Relaxed structures: I4/mmm MoSi2(110) on R-3 MgTiO3(0001)

4 cells of MoSi2(110) on 3 of MgTiO3(0001), with [1-1-1] along [10-10]; the film is strained by −3.2% and −3.4% in the plane and +0.8% along its normal. The learned potential PET-MAD placed the film on the substrate, for up to three pairs of terminations. DFT then relaxed up to 6 Å on each side of the interface, with the rest of the substrate held and the rest of the film rigid, and the same atoms of each slab alone.

The interface (24 Mg, 24 Mo, 72 O, 48 Si and 24 Ti atoms), relaxed in r2SCAN+rVV10:
192
Lattice="0 8.7375 0 -7.5669 -4.3688 0 0 0 44.8" pbc="T T F"
Mg -5.047 -0.001 7.082
Mg -0.003 -0.001 7.082
Mg -2.525 4.367 7.082
O -5.937 -1.639 7.413
O -3.183 0.048 7.411
O -6.02 1.589 7.411
O -0.976 1.589 7.411
O -3.414 2.729 7.413
O -5.705 4.417 7.411
O -0.661 4.417 7.411
O -3.498 5.957 7.411
O -0.892 7.098 7.413
Ti -2.526 -1.457 8.235
Ti -5.048 2.912 8.235
Ti -0.003 2.912 8.235
Ti -5.048 -2.913 8.744
Ti -2.525 1.456 8.744
Ti -0.003 5.825 8.744
O -6.719 -2.778 9.609
O -4.091 -1.531 9.608
O -6.847 -0.061 9.608
O -1.802 -0.061 9.608
O -4.197 1.591 9.609
O -6.613 2.838 9.608
O -1.569 2.838 9.608
O -4.325 4.308 9.608
O -1.675 5.959 9.609
Mg -5.045 0.001 10.56
Mg -0.001 0.001 10.56
Mg -2.523 4.369 10.56
Mg -2.523 -1.456 11.102
Mg -5.045 2.913 11.102
Mg 0 2.913 11.102
O -5.741 -1.374 12.025
O -3.506 0.084 12.025
O -5.886 1.29 12.025
O -0.842 1.29 12.025
O -3.219 2.995 12.025
O -6.029 4.453 12.025
O -0.984 4.453 12.025
O -3.364 5.659 12.025
O -0.697 7.363 12.025
Ti -5.045 -2.913 12.828
Ti -2.522 1.456 12.828
Ti 0 5.825 12.828
Ti -5.045 0 13.441
Ti 0 0 13.441
Ti -2.522 4.369 13.441
O -6.583 -2.996 14.243
O -4.348 -1.538 14.243
O -6.725 0.166 14.243
O -1.681 0.166 14.243
O -4.061 1.372 14.243
O -6.87 2.83 14.243
O -1.826 2.83 14.243
O -4.203 4.535 14.243
O -1.538 5.741 14.243
Mg -2.522 -1.456 15.139
Mg -5.045 2.913 15.139
Mg 0 2.913 15.139
Mg -5.045 -2.913 15.731
Mg -2.522 1.456 15.731
Mg 0 5.825 15.731
O -6.029 -1.372 16.627
O -3.364 -0.166 16.627
O -5.741 1.538 16.627
O -0.697 1.538 16.627
O -3.506 2.996 16.627
O -5.886 4.203 16.627
O -0.842 4.203 16.627
O -3.219 5.907 16.627
O -0.984 7.365 16.627
Ti -5.045 0 17.429
Ti 0 0 17.429
Ti -2.522 4.369 17.429
Ti -2.522 -1.456 18.043
Ti -5.045 2.913 18.043
Ti 0 2.913 18.043
O -6.87 -2.995 18.845
O -4.203 -1.29 18.845
O -6.583 -0.084 18.845
O -1.538 -0.084 18.845
O -4.348 1.374 18.845
O -6.725 3.078 18.845
O -1.681 3.078 18.845
O -4.061 4.285 18.845
O -1.826 5.743 18.845
Mg -2.517 1.464 19.763
Mg -5.042 5.816 19.755
Mg -0.008 5.826 19.752
Mg -5.043 -0.001 20.305
Mg -0.003 0.001 20.336
Mg -2.522 4.369 20.317
O -5.898 -1.604 21.217
O -3.231 0.063 21.222
O -6.009 1.538 21.201
O -0.967 1.557 21.281
O -3.336 2.8 21.292
O -5.736 4.427 21.26
O -0.759 4.436 21.291
O -3.468 5.864 21.293
O -0.87 7.123 21.267
Ti -7.493 -1.453 22.134
Ti -2.56 -1.397 22.135
Ti -5.076 2.849 22.116
Ti -2.501 1.509 22.635
Ti -5.015 5.78 22.619
Ti -0.05 5.817 22.611
O -6.675 -2.737 23.41
O -4.074 -1.577 23.39
O -6.885 -0.056 23.373
O -1.864 -0.043 23.415
O -4.178 1.621 23.373
O -6.586 2.765 23.386
O -4.445 4.332 23.612
O -1.575 6.05 23.637
O -1.554 2.726 23.667
Mg -7.557 4.349 23.831
Mg -5.043 -0.005 23.946
Mg -2.533 4.389 23.856
Si -6.327 -2.126 26.3
Si -7.525 -0.022 26.343
Si -2.619 0.015 26.293
Si -3.847 2.101 26.328
Mo -1.311 2.206 26.337
Mo -1.311 6.521 26.348
Si -3.833 -2.164 26.402
Si -6.328 2.155 26.393
Mo -5.053 4.363 26.36
Si -0.035 -0.006 26.488
Mo -5.078 -0.011 26.617
Si -2.565 4.357 26.572
Si -5.705 -3.288 28.618
Si -1.928 -1.107 28.616
Si -0.679 1.107 28.647
Si -4.459 3.279 28.628
Si -0.67 5.466 28.628
Mo -6.995 -1.112 28.686
Si -4.452 -1.099 28.705
Si -5.712 1.086 28.702
Mo -3.168 1.099 28.683
Si -1.916 3.247 28.679
Mo -6.978 3.278 28.664
Mo -3.187 5.452 28.694
Si -6.347 -2.189 30.946
Si -2.561 -0.003 30.944
Si -3.818 2.177 30.945
Mo -5.084 4.363 30.944
Si -0.035 4.361 30.946
Mo -1.298 6.549 30.942
Si -3.818 -2.195 30.976
Mo -5.082 -0.005 30.962
Si -0.035 -0.008 30.952
Si -6.348 2.186 30.971
Mo -1.298 2.177 30.96
Si -2.563 4.366 30.962
Si -5.713 -3.285 33.238
Mo -6.974 -1.098 33.238
Si -4.452 -1.095 33.238
Si -1.93 -1.101 33.238
Si -5.713 1.084 33.238
Mo -3.191 1.086 33.238
Si -0.669 1.089 33.238
Mo -6.974 3.271 33.238
Si -4.452 3.273 33.238
Si -1.93 3.268 33.238
Mo -3.191 5.455 33.238
Si -0.669 5.458 33.238
Si -6.342 -2.189 35.528
Si -3.819 -2.189 35.527
Mo -5.08 -0.005 35.488
Si -2.558 -0.004 35.528
Si -0.035 -0.005 35.527
Si -6.342 2.18 35.528
Si -3.819 2.18 35.527
Mo -1.296 2.179 35.488
Mo -5.08 4.364 35.488
Si -2.558 4.364 35.528
Si -0.035 4.364 35.527
Mo -1.296 6.548 35.488
Mo -6.968 -1.095 37.701
Mo -3.184 1.089 37.701
Mo -6.968 3.273 37.701
Mo -3.184 5.458 37.701
Si -4.456 -1.079 37.8
Si -5.699 1.074 37.802
Si -0.673 1.106 37.8
Si -4.456 3.29 37.8
Si -1.915 3.258 37.802
Si -5.699 5.442 37.802
Si -0.673 5.474 37.8
Si -1.915 7.627 37.802

The strained slab of I4/mmm MoSi2(110) alone (24 Mo and 48 Si atoms), relaxed in r2SCAN+rVV10:
72
Lattice="0 8.7375 0 -7.5669 -4.3688 0 0 0 25.6" pbc="T T F"
Si -6.356 -2.178 7.078
Si -2.573 0.007 7.078
Si -6.356 2.191 7.078
Si -3.811 2.156 7.078
Si -0.028 4.34 7.078
Si -2.573 4.376 7.078
Si -3.811 6.524 7.078
Si -0.028 8.709 7.078
Mo -5.084 -0.011 7.161
Mo -1.3 2.173 7.161
Mo -5.084 4.358 7.161
Mo -1.3 6.542 7.161
Si -5.71 -3.296 9.345
Si -4.458 -1.095 9.345
Si -1.927 -1.112 9.345
Si -5.71 1.072 9.345
Si -0.675 1.09 9.345
Si -4.458 3.274 9.345
Si -1.927 3.257 9.345
Si -0.675 5.458 9.345
Mo -6.976 -1.103 9.388
Mo -3.192 1.081 9.388
Mo -6.976 3.265 9.388
Mo -3.192 5.45 9.388
Si -6.349 -2.194 11.649
Si -3.821 -2.197 11.649
Si -2.565 -0.01 11.649
Si -0.038 -0.013 11.649
Si -6.349 2.175 11.649
Si -3.821 2.172 11.649
Si -2.565 4.359 11.649
Si -0.038 4.356 11.649
Mo -5.085 -0.011 11.654
Mo -1.301 2.173 11.654
Mo -5.085 4.358 11.654
Mo -1.301 6.542 11.654
Si -5.717 -3.291 13.932
Mo -6.978 -1.104 13.932
Si -4.456 -1.101 13.932
Si -1.933 -1.106 13.932
Si -5.717 1.078 13.932
Mo -3.194 1.081 13.932
Si -0.672 1.083 13.932
Mo -6.978 3.265 13.932
Si -4.456 3.268 13.932
Si -1.933 3.262 13.932
Mo -3.194 5.449 13.932
Si -0.672 5.452 13.932
Si -6.345 -2.194 16.222
Si -3.822 -2.195 16.221
Mo -5.083 -0.01 16.182
Si -2.562 -0.01 16.222
Si -0.039 -0.01 16.221
Si -6.345 2.175 16.222
Si -3.822 2.174 16.221
Mo -1.3 2.174 16.182
Mo -5.083 4.358 16.182
Si -2.562 4.359 16.222
Si -0.039 4.359 16.221
Mo -1.3 6.543 16.182
Mo -6.971 -1.101 18.395
Mo -3.188 1.084 18.395
Mo -6.971 3.268 18.395
Mo -3.188 5.452 18.395
Si -4.46 -1.084 18.494
Si -5.702 1.068 18.495
Si -0.676 1.1 18.494
Si -4.46 3.285 18.494
Si -1.919 3.253 18.495
Si -5.702 5.437 18.495
Si -0.676 5.469 18.494
Si -1.919 7.621 18.495
